Relaxed crystal structures

RbGdZnSe3 (Cmcm), relaxed in r2SCAN+rVV10:
{"group": "Cmcm", "cell": {"a": 4.147, "b": 14.982, "c": 10.974}, "sites": [["Rb", "4c", 0, 0.2568, 0.25], ["Gd", "4a", 0, 0, 0], ["Zn", "4c", 0, 0.5398, 0.25], ["Se", "4c", 0, 0.9399, 0.25], ["Se", "8f", 0, 0.3741, 0.5629]]}

CsGdZnTe3 (Cmcm), relaxed in HSE06:
{"group": "Cmcm", "cell": {"a": 4.461, "b": 17.207, "c": 11.819}, "sites": [["Cs", "4c", 0, 0.2535, 0.25], ["Gd", "4a", 0, 0, 0], ["Zn", "4c", 0, 0.5358, 0.25], ["Te", "4c", 0, 0.9405, 0.25], ["Te", "8f", 0, 0.381, 0.5615]]}

GdZn3P3 (P63/mmc), relaxed in r2SCAN+rVV10:
{"group": "P6_3/mmc", "cell": {"a": 3.973, "c": 19.731}, "sites": [["Gd", "2a", 0, 0, 0], ["Zn", "4f", "1/3", "2/3", 0.1291], ["Zn", "2d", "1/3", "2/3", 0.75], ["P", "4f", "1/3", "2/3", 0.5857], ["P", "2c", "1/3", "2/3", 0.25]]}

GdZnI5 (P4/n), relaxed in r2SCAN+rVV10:
{"group": "P4/n", "origin": 2, "cell": {"a": 9.476, "c": 6.101}, "sites": [["Gd", "2c", 0.25, 0.25, 0.2959], ["Zn", "2b", 0.25, 0.75, 0.5], ["I", "2c", 0.25, 0.25, 0.7839], ["I", "8g", 0.3542, 0.5534, 0.2458]]}

GdZnI5 (Cc), relaxed in r2SCAN+rVV10:
{"group": "Cc", "cell": {"a": 14.604, "b": 7.518, "c": 10.939, "beta": 111.92}, "sites": [["Gd", "4a", 0.008, 1.0072, 0.004], ["Zn", "4a", 0.2482, 0.6819, 0.8752], ["I", "4a", 0.0128, 0.8191, 0.2534], ["I", "4a", 0.903, 0.3366, 0.0493], ["I", "4a", 0.8041, 0.8552, 0.8501], ["I", "4a", 0.0985, 0.3385, 0.4482], ["I", "4a", 0.2132, 0.8392, 0.6488]]}

GdZnBr5 (P4/n), relaxed in r2SCAN+rVV10:
{"group": "P4/n", "origin": 2, "cell": {"a": 8.761, "c": 5.632}, "sites": [["Gd", "2c", 0.25, 0.25, 0.2895], ["Zn", "2b", 0.25, 0.75, 0.5], ["Br", "2c", 0.25, 0.25, 0.7808], ["Br", "8g", 0.3549, 0.5542, 0.2466]]}

GdZnAlTe4 (Pnma), relaxed in r2SCAN+rVV10:
{"group": "Pnma", "cell": {"a": 15.344, "b": 8.322, "c": 7.156}, "sites": [["Gd", "4c", 0.2542, 0.25, -0.0108], ["Al", "4c", 0.0704, 0.25, 0.3921], ["Zn", "4c", 0.4353, 0.25, 0.6014], ["Te", "4c", 0.0884, 0.25, 0.7496], ["Te", "4c", 0.415, 0.25, 0.2409], ["Te", "8d", 0.1582, 0.0048, 0.24]]}

GdZnPO (R-3m), relaxed in r2SCAN+rVV10:
{"group": "R-3m", "cell": {"a": 3.896, "c": 30.393}, "sites": [["Gd", "6c", 0, 0, 0.3806], ["Zn", "6c", 0, 0, 0.1962], ["P", "6c", 0, 0, 0.1129], ["O", "6c", 0, 0, 0.3053]]}

GdZnI5 (C2/m), relaxed in r2SCAN+rVV10:
{"group": "C2/m", "cell": {"a": 7.469, "b": 21.233, "c": 7.121, "beta": 88.47}, "sites": [["Gd", "4g", 0.5, 0.1963, 0], ["Zn", "4i", 0.1846, 0, 0.1211], ["I", "4i", 0.8456, 0, 0.2418], ["I", "8j", 0.3395, 0.0979, 0.2687], ["I", "8j", 0.8264, 0.2014, 0.2465]]}

GdZnI5 (P-1), relaxed in r2SCAN+rVV10:
{"group": "P-1", "cell": {"a": 11.353, "b": 7.487, "c": 8.184, "alpha": 63.95, "beta": 66.45, "gamma": 71.7}, "sites": [["Gd", "2i", 0.2052, 0.9109, -0.0097], ["Zn", "2i", 0.3208, 0.8236, 0.3863], ["I", "2i", 0.9542, 0.7365, 0.2461], ["I", "2i", 0.7544, 0.3443, 0.2435], ["I", "2i", 0.1599, 0.1376, 0.2505], ["I", "2i", 0.3497, 0.5535, 0.2451], ["I", "2i", 0.5544, 0.9112, 0.2812]]}
